Relaxed structures from a DFT study of a neutral Si atom on Al's site in clean AlN(10-10)

They can include metastable forms and reference structures, such as a clean host or a free molecule. Learned potentials proposed many of the starting structures, and made any amorphous part.

A slab (Al79H16N80Si, net moment 1 μB), relaxed in r2SCAN+rVV10 with the first 48 atoms held:
176
Lattice="12.4152 0 0 0 9.9456 0 0 0 25" pbc="T T F"
H 0 4.48 6
H 3.104 4.48 6
H 6.208 4.48 6
H 9.311 4.48 6
H 0 9.453 6
H 3.104 9.453 6
H 6.208 9.453 6
H 9.311 9.453 6
H 0 2.213 6.542
H 3.104 2.213 6.542
H 6.208 2.213 6.542
H 9.311 2.213 6.542
H 0 7.186 6.542
H 3.104 7.186 6.542
H 6.208 7.186 6.542
H 9.311 7.186 6.542
Al 0 0 7.501
Al 3.104 0 7.501
Al 6.208 0 7.501
Al 9.311 0 7.501
N 0 1.898 7.501
N 3.104 1.898 7.501
N 6.208 1.898 7.501
N 9.311 1.898 7.501
Al 0 4.973 7.501
Al 3.104 4.973 7.501
Al 6.208 4.973 7.501
Al 9.311 4.973 7.501
N 0 6.871 7.501
N 3.104 6.871 7.501
N 6.208 6.871 7.501
N 9.311 6.871 7.501
Al 1.552 2.486 8.397
Al 4.656 2.486 8.397
Al 7.76 2.486 8.397
Al 10.863 2.486 8.397
N 1.552 4.385 8.397
N 4.656 4.385 8.397
N 7.76 4.385 8.397
N 10.863 4.385 8.397
Al 1.552 7.459 8.397
Al 4.656 7.459 8.397
Al 7.76 7.459 8.397
Al 10.863 7.459 8.397
N 1.552 9.357 8.397
N 4.656 9.357 8.397
N 7.76 9.357 8.397
N 10.863 9.357 8.397
N 1.551 1.88 10.176
N 4.656 1.88 10.175
N 7.761 1.88 10.176
N 10.863 1.88 10.177
Al 1.551 4.949 10.183
Al 4.656 4.949 10.183
Al 7.761 4.949 10.183
Al 10.863 4.949 10.183
N 1.551 6.853 10.176
N 4.656 6.853 10.175
N 7.76 6.853 10.176
N 10.863 6.853 10.176
Al 1.551 9.922 10.184
Al 4.656 9.922 10.184
Al 7.76 9.922 10.184
Al 10.863 9.922 10.184
Al 0 2.47 11.083
Al 3.103 2.471 11.079
Al 6.209 2.471 11.079
Al 9.312 2.47 11.083
N -0.001 4.366 11.088
N 3.103 4.366 11.085
N 6.208 4.366 11.085
N 9.312 4.366 11.088
Al 0 7.444 11.081
Al 3.103 7.444 11.079
Al 6.208 7.444 11.079
Al 9.312 7.444 11.081
N 0 9.34 11.09
N 3.103 9.339 11.088
N 6.208 9.339 11.088
N 9.311 9.34 11.09
N 0 1.879 12.878
N 3.102 1.879 12.869
N 6.209 1.879 12.869
N 9.311 1.879 12.878
Al 3.102 4.952 12.874
Al 6.21 4.952 12.874
Al 9.313 4.952 12.878
Al 12.413 4.952 12.878
N -0.001 6.852 12.873
N 3.103 6.852 12.871
N 6.209 6.852 12.871
N 9.312 6.852 12.873
Al 0 9.925 12.882
Al 3.103 9.926 12.879
Al 6.208 9.926 12.879
Al 9.311 9.925 12.882
Al 1.554 2.47 13.769
Al 4.656 2.471 13.755
Al 7.757 2.47 13.769
Al 10.863 2.471 13.77
N 1.55 4.365 13.768
N 4.656 4.367 13.762
N 7.761 4.365 13.768
N 10.863 4.366 13.775
Al 1.552 7.446 13.764
Al 4.656 7.445 13.76
Al 7.76 7.446 13.764
Al 10.863 7.444 13.766
N 1.553 9.341 13.776
N 4.656 9.339 13.771
N 7.759 9.341 13.776
N 10.863 9.339 13.776
N 4.656 1.873 15.546
N 1.563 1.877 15.574
N 7.749 1.877 15.574
N 10.863 1.877 15.572
Al 1.547 4.945 15.568
Al 4.656 4.949 15.561
Al 7.764 4.945 15.568
Al 10.863 4.942 15.58
N 10.863 6.847 15.565
N 1.552 6.85 15.561
N 4.656 6.852 15.558
N 7.759 6.85 15.561
Al 1.555 9.918 15.582
Al 4.656 9.917 15.575
Al 7.757 9.918 15.582
Al 10.863 9.917 15.581
Al 0.007 2.481 16.428
Al 3.128 2.487 16.423
Al 6.183 2.487 16.423
Al 9.304 2.481 16.428
N 3.102 4.368 16.43
N 6.209 4.368 16.43
Al 0.001 7.451 16.423
Al 3.105 7.453 16.42
Al 6.206 7.453 16.42
Al 9.311 7.451 16.423
N 0.002 4.366 16.457
N 9.31 4.366 16.457
N 0.001 9.337 16.457
N 3.106 9.341 16.462
N 6.205 9.341 16.462
N 9.311 9.337 16.457
N 0.016 1.846 18.267
N 9.295 1.846 18.267
N 3.184 1.878 18.271
N 6.128 1.878 18.271
Al 0.004 4.914 18.334
Al 3.095 4.896 18.288
Al 6.216 4.896 18.288
Al 9.307 4.914 18.334
N 0.005 6.819 18.265
N 3.107 6.795 18.257
N 6.205 6.795 18.257
N 9.307 6.819 18.265
Al 0.003 9.892 18.331
Al 3.125 9.901 18.341
Al 6.187 9.901 18.341
Al 9.308 9.892 18.331
Al 1.582 2.57 18.915
Al 7.729 2.57 18.915
Al 10.863 2.578 18.902
Al 4.656 7.543 18.887
Al 1.562 7.561 18.898
Al 7.75 7.561 18.898
Al 10.863 7.558 18.902
N 4.656 4.229 18.972
Si 4.656 2.543 19.103
N 1.562 4.321 19.086
N 7.75 4.321 19.086
N 10.863 4.329 19.092
N 1.563 9.314 19.085
N 4.656 9.278 19.089
N 7.748 9.314 19.085
N 10.863 9.309 19.093

A slab (Al79H16N80Si, net moment 1 μB), relaxed in r2SCAN+rVV10 with the first 48 atoms held:
176
Lattice="12.4152 0 0 0 9.9456 0 0 0 25" pbc="T T F"
H 0 4.48 6
H 3.104 4.48 6
H 6.208 4.48 6
H 9.311 4.48 6
H 0 9.453 6
H 3.104 9.453 6
H 6.208 9.453 6
H 9.311 9.453 6
H 0 2.213 6.542
H 3.104 2.213 6.542
H 6.208 2.213 6.542
H 9.311 2.213 6.542
H 0 7.186 6.542
H 3.104 7.186 6.542
H 6.208 7.186 6.542
H 9.311 7.186 6.542
Al 0 0 7.501
Al 3.104 0 7.501
Al 6.208 0 7.501
Al 9.311 0 7.501
N 0 1.898 7.501
N 3.104 1.898 7.501
N 6.208 1.898 7.501
N 9.311 1.898 7.501
Al 0 4.973 7.501
Al 3.104 4.973 7.501
Al 6.208 4.973 7.501
Al 9.311 4.973 7.501
N 0 6.871 7.501
N 3.104 6.871 7.501
N 6.208 6.871 7.501
N 9.311 6.871 7.501
Al 1.552 2.486 8.397
Al 4.656 2.486 8.397
Al 7.76 2.486 8.397
Al 10.863 2.486 8.397
N 1.552 4.385 8.397
N 4.656 4.385 8.397
N 7.76 4.385 8.397
N 10.863 4.385 8.397
Al 1.552 7.459 8.397
Al 4.656 7.459 8.397
Al 7.76 7.459 8.397
Al 10.863 7.459 8.397
N 1.552 9.357 8.397
N 4.656 9.357 8.397
N 7.76 9.357 8.397
N 10.863 9.357 8.397
N 1.551 1.88 10.175
N 4.657 1.88 10.175
N 7.76 1.88 10.175
N 10.862 1.88 10.175
Al 1.551 4.95 10.183
Al 4.657 4.95 10.183
Al 7.761 4.95 10.184
Al 10.862 4.95 10.184
N 1.551 6.853 10.175
N 4.657 6.853 10.175
N 7.761 6.853 10.177
N 10.862 6.853 10.177
Al 1.551 9.922 10.182
Al 4.657 9.922 10.182
Al 7.76 9.921 10.184
Al 10.863 9.921 10.184
Al 3.104 2.472 11.077
Al 6.209 2.471 11.079
Al 9.311 2.471 11.081
Al 12.413 2.471 11.079
N -0.001 4.367 11.089
N 3.104 4.367 11.086
N 6.209 4.367 11.089
N 9.311 4.368 11.092
Al 3.104 7.444 11.078
Al 6.21 7.443 11.082
Al 9.311 7.443 11.087
Al 12.413 7.443 11.081
N 0 9.339 11.089
N 3.104 9.34 11.085
N 6.207 9.339 11.089
N 9.311 9.339 11.089
N 3.104 1.881 12.869
N 6.21 1.878 12.87
N 9.311 1.879 12.872
N 12.413 1.878 12.87
Al 3.104 4.954 12.876
Al 6.211 4.955 12.88
Al 9.311 4.954 12.884
Al 12.412 4.954 12.88
N 3.104 6.853 12.867
N 6.211 6.854 12.873
N 9.311 6.853 12.883
N 12.412 6.854 12.873
Al 3.104 9.928 12.872
Al 6.21 9.924 12.879
Al 9.311 9.924 12.879
Al 12.413 9.924 12.879
Al 1.548 2.475 13.753
Al 4.659 2.476 13.753
Al 7.761 2.472 13.765
Al 10.861 2.472 13.765
N 1.551 4.368 13.769
N 4.657 4.368 13.769
N 7.759 4.368 13.778
N 10.863 4.368 13.778
Al 1.551 7.441 13.761
Al 4.656 7.441 13.761
Al 7.758 7.442 13.78
Al 10.866 7.442 13.78
N 1.557 9.339 13.771
N 4.65 9.339 13.771
N 7.76 9.338 13.774
N 10.862 9.338 13.774
N 1.545 1.874 15.551
N 4.662 1.874 15.551
N 7.761 1.875 15.561
N 10.862 1.875 15.561
Al 1.553 4.95 15.574
Al 7.76 4.949 15.587
Al 10.863 4.949 15.587
Al 4.655 4.95 15.574
N 1.557 6.856 15.552
N 4.65 6.856 15.552
N 7.753 6.852 15.584
N 10.871 6.852 15.584
Al 1.533 9.922 15.562
Al 4.675 9.922 15.562
Al 7.765 9.913 15.578
Al 10.858 9.913 15.578
Al 3.104 2.481 16.381
Al 6.211 2.491 16.415
Al 9.312 2.478 16.426
Al 12.411 2.491 16.416
N 3.104 4.35 16.441
Al 3.102 7.434 16.436
Al 9.312 7.451 16.442
N -0.001 9.329 16.438
N 6.208 9.33 16.439
N 0.004 4.375 16.459
N 6.204 4.375 16.459
N 9.311 4.365 16.463
Al 0.023 7.441 16.457
Al 6.185 7.442 16.455
N 9.311 9.338 16.467
N 3.104 9.371 16.485
N 3.105 1.738 18.216
N 6.214 1.83 18.241
N 12.408 1.829 18.24
N 3.102 6.804 18.196
Si 3.103 9.879 18.229
N 9.311 1.842 18.266
Al 0.021 4.93 18.349
Al 3.103 4.922 18.321
Al 6.188 4.929 18.348
Al 9.312 4.923 18.342
N 0.049 6.84 18.304
N 6.16 6.84 18.305
N 9.312 6.826 18.285
Al 0.011 9.88 18.284
Al 6.197 9.882 18.285
Al 9.312 9.884 18.347
Al 1.553 2.533 18.876
Al 4.654 2.536 18.876
Al 7.756 2.584 18.898
Al 10.868 2.584 18.898
Al 7.738 7.547 18.923
Al 10.887 7.546 18.924
N 1.653 9.345 18.937
N 4.554 9.344 18.938
N 1.569 4.273 19.063
N 4.638 4.276 19.065
N 7.751 4.334 19.091
N 10.872 4.334 19.091
Al 1.635 7.52 19.093
Al 4.572 7.521 19.072
N 7.733 9.305 19.093
N 10.89 9.304 19.093

A slab (Al79H16N80Si, net moment 1 μB), relaxed in r2SCAN+rVV10 with the first 48 atoms held:
176
Lattice="12.4152 0 0 0 9.9456 0 0 0 25" pbc="T T F"
H 0 4.48 6
H 3.104 4.48 6
H 6.208 4.48 6
H 9.311 4.48 6
H 0 9.453 6
H 3.104 9.453 6
H 6.208 9.453 6
H 9.311 9.453 6
H 0 2.213 6.542
H 3.104 2.213 6.542
H 6.208 2.213 6.542
H 9.311 2.213 6.542
H 0 7.186 6.542
H 3.104 7.186 6.542
H 6.208 7.186 6.542
H 9.311 7.186 6.542
Al 0 0 7.501
Al 3.104 0 7.501
Al 6.208 0 7.501
Al 9.311 0 7.501
N 0 1.898 7.501
N 3.104 1.898 7.501
N 6.208 1.898 7.501
N 9.311 1.898 7.501
Al 0 4.973 7.501
Al 3.104 4.973 7.501
Al 6.208 4.973 7.501
Al 9.311 4.973 7.501
N 0 6.871 7.501
N 3.104 6.871 7.501
N 6.208 6.871 7.501
N 9.311 6.871 7.501
Al 1.552 2.486 8.397
Al 4.656 2.486 8.397
Al 7.76 2.486 8.397
Al 10.863 2.486 8.397
N 1.552 4.385 8.397
N 4.656 4.385 8.397
N 7.76 4.385 8.397
N 10.863 4.385 8.397
Al 1.552 7.459 8.397
Al 4.656 7.459 8.397
Al 7.76 7.459 8.397
Al 10.863 7.459 8.397
N 1.552 9.357 8.397
N 4.656 9.357 8.397
N 7.76 9.357 8.397
N 10.863 9.357 8.397
N 1.551 1.88 10.175
N 4.656 1.88 10.175
N 7.76 1.879 10.175
N 10.863 1.88 10.175
Al 1.551 4.95 10.183
Al 4.657 4.949 10.183
Al 7.76 4.95 10.184
Al 10.862 4.95 10.184
N 1.551 6.853 10.176
N 4.657 6.853 10.175
N 7.761 6.853 10.176
N 10.862 6.853 10.177
Al 1.551 9.922 10.183
Al 4.656 9.922 10.183
Al 7.76 9.921 10.184
Al 10.863 9.921 10.184
Al 3.104 2.472 11.077
Al 6.209 2.471 11.079
Al 9.311 2.471 11.081
Al 12.414 2.471 11.079
N -0.001 4.367 11.089
N 3.104 4.367 11.086
N 6.208 4.366 11.088
N 9.312 4.367 11.091
Al 3.104 7.443 11.078
Al 6.209 7.443 11.081
Al 9.311 7.442 11.086
Al 12.414 7.443 11.082
N 0 9.339 11.089
N 3.104 9.339 11.086
N 6.207 9.339 11.089
N 9.312 9.338 11.089
N 3.103 1.881 12.869
N 6.21 1.877 12.87
N 9.312 1.878 12.871
N 12.413 1.878 12.87
Al 3.104 4.954 12.877
Al 6.21 4.954 12.88
Al 9.311 4.953 12.884
Al 12.413 4.954 12.88
N 3.104 6.852 12.868
N 6.21 6.853 12.872
N 9.311 6.852 12.881
N 12.413 6.854 12.876
Al 3.104 9.927 12.873
Al 6.21 9.923 12.879
Al 9.311 9.923 12.879
Al 12.413 9.924 12.879
Al 1.549 2.476 13.754
Al 4.659 2.474 13.755
Al 7.761 2.471 13.765
Al 10.861 2.472 13.764
N 1.551 4.369 13.771
N 4.656 4.367 13.769
N 7.76 4.367 13.777
N 10.863 4.367 13.778
Al 1.554 7.441 13.763
Al 4.657 7.44 13.762
Al 7.757 7.441 13.779
Al 10.863 7.442 13.777
N 1.557 9.338 13.772
N 4.649 9.338 13.772
N 7.761 9.338 13.772
N 10.863 9.338 13.774
N 1.546 1.874 15.551
N 4.661 1.872 15.552
N 7.762 1.873 15.559
N 10.863 1.875 15.562
Al 4.657 4.947 15.575
Al 7.758 4.948 15.586
Al 10.861 4.947 15.585
Al 1.555 4.951 15.576
N 1.561 6.858 15.56
N 4.652 6.852 15.55
N 7.752 6.851 15.579
N 10.867 6.851 15.581
Al 1.535 9.921 15.562
Al 4.675 9.92 15.564
Al 7.764 9.911 15.577
Al 10.856 9.913 15.577
Al 3.104 2.481 16.384
Al 6.212 2.489 16.416
Al 9.31 2.477 16.425
Al 12.412 2.49 16.414
N 3.103 4.351 16.445
Al 0.015 7.443 16.442
Al 3.119 7.432 16.443
Al 9.305 7.449 16.441
N -0.001 9.33 16.441
N 6.209 9.327 16.435
N 0.003 4.375 16.458
N 6.205 4.371 16.457
N 9.311 4.364 16.462
Al 6.184 7.438 16.462
N 9.312 9.336 16.466
N 3.101 9.368 16.487
N 3.096 1.737 18.218
N 6.219 1.823 18.235
N 12.411 1.834 18.244
N 3.119 6.806 18.215
Si 3.114 9.877 18.231
N 9.313 1.84 18.265
Al 0.017 4.923 18.343
Al 3.113 4.922 18.328
Al 9.307 4.922 18.342
N 0.038 6.837 18.3
N 6.16 6.838 18.291
N 9.307 6.825 18.284
Al 0.007 9.888 18.286
Al 6.195 9.874 18.282
Al 9.308 9.883 18.346
Al 6.186 4.932 18.35
Al 1.555 2.547 18.878
Al 4.658 2.518 18.877
Al 7.754 2.581 18.897
Al 10.865 2.585 18.898
Al 7.727 7.541 18.929
Al 10.874 7.549 18.918
N 1.653 9.338 18.944
N 4.557 9.352 18.937
Al 1.626 7.532 18.975
N 1.569 4.288 19.07
N 4.64 4.257 19.058
N 7.75 4.33 19.09
N 10.871 4.335 19.091
N 7.734 9.301 19.09
N 10.89 9.306 19.093
Al 4.596 7.515 19.18

A slab (Al79H16N80Si, net moment 1 μB), relaxed in r2SCAN+rVV10 with the first 48 atoms held:
176
Lattice="12.4152 0 0 0 9.9456 0 0 0 25" pbc="T T F"
H 0 4.48 6
H 3.104 4.48 6
H 6.208 4.48 6
H 9.311 4.48 6
H 0 9.453 6
H 3.104 9.453 6
H 6.208 9.453 6
H 9.311 9.453 6
H 0 2.213 6.542
H 3.104 2.213 6.542
H 6.208 2.213 6.542
H 9.311 2.213 6.542
H 0 7.186 6.542
H 3.104 7.186 6.542
H 6.208 7.186 6.542
H 9.311 7.186 6.542
Al 0 0 7.501
Al 3.104 0 7.501
Al 6.208 0 7.501
Al 9.311 0 7.501
N 0 1.898 7.501
N 3.104 1.898 7.501
N 6.208 1.898 7.501
N 9.311 1.898 7.501
Al 0 4.973 7.501
Al 3.104 4.973 7.501
Al 6.208 4.973 7.501
Al 9.311 4.973 7.501
N 0 6.871 7.501
N 3.104 6.871 7.501
N 6.208 6.871 7.501
N 9.311 6.871 7.501
Al 1.552 2.486 8.397
Al 4.656 2.486 8.397
Al 7.76 2.486 8.397
Al 10.863 2.486 8.397
N 1.552 4.385 8.397
N 4.656 4.385 8.397
N 7.76 4.385 8.397
N 10.863 4.385 8.397
Al 1.552 7.459 8.397
Al 4.656 7.459 8.397
Al 7.76 7.459 8.397
Al 10.863 7.459 8.397
N 1.552 9.357 8.397
N 4.656 9.357 8.397
N 7.76 9.357 8.397
N 10.863 9.357 8.397
N 1.55 1.88 10.176
N 4.657 1.88 10.176
N 7.76 1.88 10.179
N 10.863 1.88 10.179
Al 1.55 4.95 10.182
Al 4.657 4.95 10.182
Al 7.761 4.949 10.183
Al 10.862 4.949 10.183
N 1.551 6.853 10.175
N 4.657 6.853 10.175
N 7.76 6.853 10.175
N 10.863 6.853 10.175
Al 1.551 9.922 10.183
Al 4.657 9.922 10.183
Al 7.761 9.922 10.184
Al 10.862 9.922 10.184
Al -0.001 2.47 11.085
Al 3.104 2.472 11.073
Al 6.209 2.47 11.085
Al 9.311 2.47 11.089
N -0.001 4.365 11.086
N 3.104 4.367 11.083
N 6.208 4.365 11.086
N 9.311 4.366 11.088
Al -0.001 7.445 11.08
Al 3.104 7.444 11.076
Al 6.209 7.445 11.08
Al 9.311 7.444 11.082
N 0 9.341 11.088
N 3.104 9.339 11.085
N 6.208 9.341 11.088
N 9.311 9.34 11.09
N 0.006 1.877 12.884
N 3.104 1.876 12.863
N 6.202 1.877 12.884
N 9.311 1.88 12.885
Al 3.104 4.958 12.869
Al 6.213 4.954 12.875
Al 9.311 4.951 12.881
Al 12.41 4.954 12.875
N 0 6.853 12.87
N 3.104 6.855 12.867
N 6.208 6.853 12.87
N 9.311 6.851 12.871
Al 3.104 9.922 12.874
Al 6.211 9.922 12.881
Al 9.311 9.925 12.884
Al 12.412 9.922 12.881
Al 1.562 2.478 13.749
Al 4.646 2.478 13.749
Al 7.756 2.471 13.781
Al 10.867 2.471 13.781
N 1.553 4.364 13.758
N 4.655 4.364 13.758
N 7.759 4.365 13.77
N 10.864 4.365 13.77
Al 1.551 7.441 13.762
Al 4.656 7.441 13.762
Al 7.761 7.443 13.767
Al 10.862 7.443 13.767
N 1.552 9.342 13.771
N 4.655 9.342 13.771
N 7.76 9.338 13.773
N 10.863 9.338 13.773
N 1.639 1.904 15.583
N 4.569 1.904 15.583
N 7.735 1.875 15.579
N 10.888 1.875 15.579
Al 1.537 4.927 15.561
Al 4.671 4.927 15.561
Al 7.76 4.937 15.579
Al 10.863 4.937 15.579
N 1.557 6.825 15.553
N 4.651 6.825 15.553
N 7.757 6.845 15.559
N 10.865 6.845 15.559
Al 1.563 9.903 15.576
Al 4.644 9.903 15.576
Al 7.756 9.916 15.582
Al 10.866 9.916 15.582
Si 3.104 2.486 16.406
Al 9.312 2.47 16.439
N 3.104 4.252 16.403
N 0.003 4.354 16.441
N 6.205 4.354 16.441
N 9.311 4.356 16.449
Al 0.003 7.447 16.422
Al 3.104 7.44 16.41
Al 6.204 7.447 16.422
Al 9.311 7.449 16.424
N 0.011 9.342 16.443
N 3.104 9.311 16.426
N 6.197 9.342 16.443
Al 0.027 2.477 16.478
Al 6.181 2.477 16.477
N 9.311 9.337 16.452
N 3.104 1.868 18.039
N 0 6.808 18.245
N 3.104 6.789 18.217
N 6.207 6.808 18.245
N 0.036 1.848 18.288
N 6.172 1.848 18.288
N 9.311 1.843 18.273
Al 0.011 4.9 18.327
Al 3.104 4.893 18.337
Al 6.197 4.9 18.327
Al 9.311 4.909 18.331
N 9.311 6.812 18.253
Al 0.009 9.9 18.34
Al 3.104 9.899 18.287
Al 6.199 9.9 18.34
Al 9.311 9.889 18.338
Al 7.741 2.572 18.917
Al 10.882 2.572 18.917
Al 1.56 7.537 18.882
Al 4.648 7.537 18.882
Al 7.756 7.546 18.896
Al 10.867 7.546 18.896
Al 1.629 2.53 19.079
Al 4.579 2.53 19.075
N 1.558 4.318 19.05
N 4.65 4.317 19.051
N 7.756 4.327 19.082
N 10.866 4.327 19.082
N 1.569 9.288 19.053
N 4.639 9.289 19.053
N 7.754 9.296 19.083
N 10.868 9.296 19.083

A slab (Al79H16N80Si, net moment 1 μB), relaxed in r2SCAN+rVV10 with the first 48 atoms held:
176
Lattice="12.4152 0 0 0 9.9456 0 0 0 25" pbc="T T F"
H 0 4.48 6
H 3.104 4.48 6
H 6.208 4.48 6
H 9.311 4.48 6
H 0 9.453 6
H 3.104 9.453 6
H 6.208 9.453 6
H 9.311 9.453 6
H 0 2.213 6.542
H 3.104 2.213 6.542
H 6.208 2.213 6.542
H 9.311 2.213 6.542
H 0 7.186 6.542
H 3.104 7.186 6.542
H 6.208 7.186 6.542
H 9.311 7.186 6.542
Al 0 0 7.501
Al 3.104 0 7.501
Al 6.208 0 7.501
Al 9.311 0 7.501
N 0 1.898 7.501
N 3.104 1.898 7.501
N 6.208 1.898 7.501
N 9.311 1.898 7.501
Al 0 4.973 7.501
Al 3.104 4.973 7.501
Al 6.208 4.973 7.501
Al 9.311 4.973 7.501
N 0 6.871 7.501
N 3.104 6.871 7.501
N 6.208 6.871 7.501
N 9.311 6.871 7.501
Al 1.552 2.486 8.397
Al 4.656 2.486 8.397
Al 7.76 2.486 8.397
Al 10.863 2.486 8.397
N 1.552 4.385 8.397
N 4.656 4.385 8.397
N 7.76 4.385 8.397
N 10.863 4.385 8.397
Al 1.552 7.459 8.397
Al 4.656 7.459 8.397
Al 7.76 7.459 8.397
Al 10.863 7.459 8.397
N 1.552 9.357 8.397
N 4.656 9.357 8.397
N 7.76 9.357 8.397
N 10.863 9.357 8.397
N 1.551 1.88 10.175
N 4.657 1.88 10.175
N 7.759 1.88 10.178
N 10.864 1.88 10.178
Al 7.761 4.95 10.184
Al 10.862 4.95 10.184
Al 1.55 4.95 10.183
Al 4.657 4.95 10.183
N 1.551 6.853 10.175
N 4.657 6.853 10.175
N 7.76 6.853 10.177
N 10.862 6.853 10.177
Al 1.551 9.921 10.182
Al 4.657 9.921 10.182
Al 7.761 9.921 10.183
Al 10.862 9.921 10.183
Al 0 2.47 11.082
Al 3.104 2.472 11.072
Al 6.207 2.47 11.082
Al 9.311 2.472 11.082
N 0 4.365 11.089
N 3.104 4.367 11.086
N 6.208 4.365 11.089
N 9.311 4.367 11.091
Al 3.104 7.444 11.078
Al 6.209 7.444 11.082
Al 9.311 7.442 11.088
Al 12.413 7.444 11.082
N 0 9.341 11.086
N 3.104 9.339 11.083
N 6.208 9.341 11.086
N 9.311 9.339 11.087
N 0.007 1.878 12.882
N 3.104 1.876 12.863
N 6.2 1.878 12.882
N 9.311 1.879 12.871
Al 3.104 4.96 12.873
Al 6.212 4.956 12.879
Al 9.311 4.955 12.885
Al 12.411 4.956 12.879
N 0 6.853 12.873
N 3.104 6.856 12.868
N 6.208 6.853 12.873
N 9.311 6.852 12.882
Al 3.104 9.92 12.871
Al 6.212 9.92 12.877
Al 9.311 9.921 12.879
Al 12.411 9.92 12.877
Al 1.563 2.479 13.744
Al 4.645 2.48 13.744
Al 7.76 2.474 13.764
Al 10.862 2.474 13.764
N 1.554 4.363 13.765
N 4.654 4.363 13.765
N 7.758 4.368 13.776
N 10.865 4.368 13.776
Al 1.551 7.44 13.769
Al 4.656 7.44 13.769
Al 7.757 7.441 13.781
Al 10.866 7.44 13.782
N 1.551 9.344 13.765
N 4.657 9.344 13.765
N 7.76 9.336 13.767
N 10.862 9.336 13.766
N 1.639 1.903 15.588
N 4.568 1.903 15.588
N 7.745 1.871 15.553
N 10.877 1.871 15.552
Al 1.54 4.938 15.569
Al 4.667 4.938 15.569
Al 7.759 4.948 15.588
Al 10.864 4.949 15.588
N 1.56 6.827 15.553
N 4.647 6.827 15.554
N 7.749 6.851 15.582
N 10.874 6.851 15.582
Al 1.56 9.892 15.57
Al 4.647 9.892 15.569
Al 7.758 9.905 15.573
Al 10.865 9.905 15.573
Si 3.104 2.493 16.39
Al 6.21 2.486 16.428
Al 9.312 2.472 16.42
Al 12.412 2.486 16.428
N 3.104 4.248 16.42
Al 3.102 7.435 16.441
Al 9.312 7.449 16.444
N 0.008 9.335 16.43
N 3.104 9.313 16.407
N 6.199 9.336 16.431
N 9.311 9.337 16.446
N 0.006 4.362 16.455
N 6.201 4.362 16.455
N 9.311 4.358 16.454
Al 0.029 7.439 16.467
Al 6.18 7.44 16.465
N 3.105 1.862 18.064
N 6.221 1.83 18.225
N 9.311 1.84 18.248
N 12.401 1.829 18.223
N 3.103 6.801 18.206
Al 9.312 4.919 18.342
N 0.042 6.83 18.298
N 6.167 6.83 18.298
N 9.312 6.818 18.278
Al 0.003 9.872 18.31
Al 3.103 9.866 18.251
Al 6.205 9.873 18.311
Al 9.312 9.883 18.328
Al 0.016 4.931 18.36
Al 3.102 4.928 18.389
Al 6.193 4.93 18.359
Al 1.546 2.526 18.859
Al 4.661 2.531 18.859
Al 7.759 2.576 18.895
Al 10.864 2.575 18.895
Al 7.741 7.546 18.923
Al 10.884 7.545 18.924
N 1.568 9.348 19.04
N 4.639 9.345 19.041
N 1.559 4.265 19.075
N 4.649 4.27 19.076
N 7.754 4.325 19.088
N 10.868 4.324 19.088
Al 1.619 7.544 19.12
Al 4.587 7.545 19.098
N 7.756 9.302 19.078
N 10.866 9.302 19.077
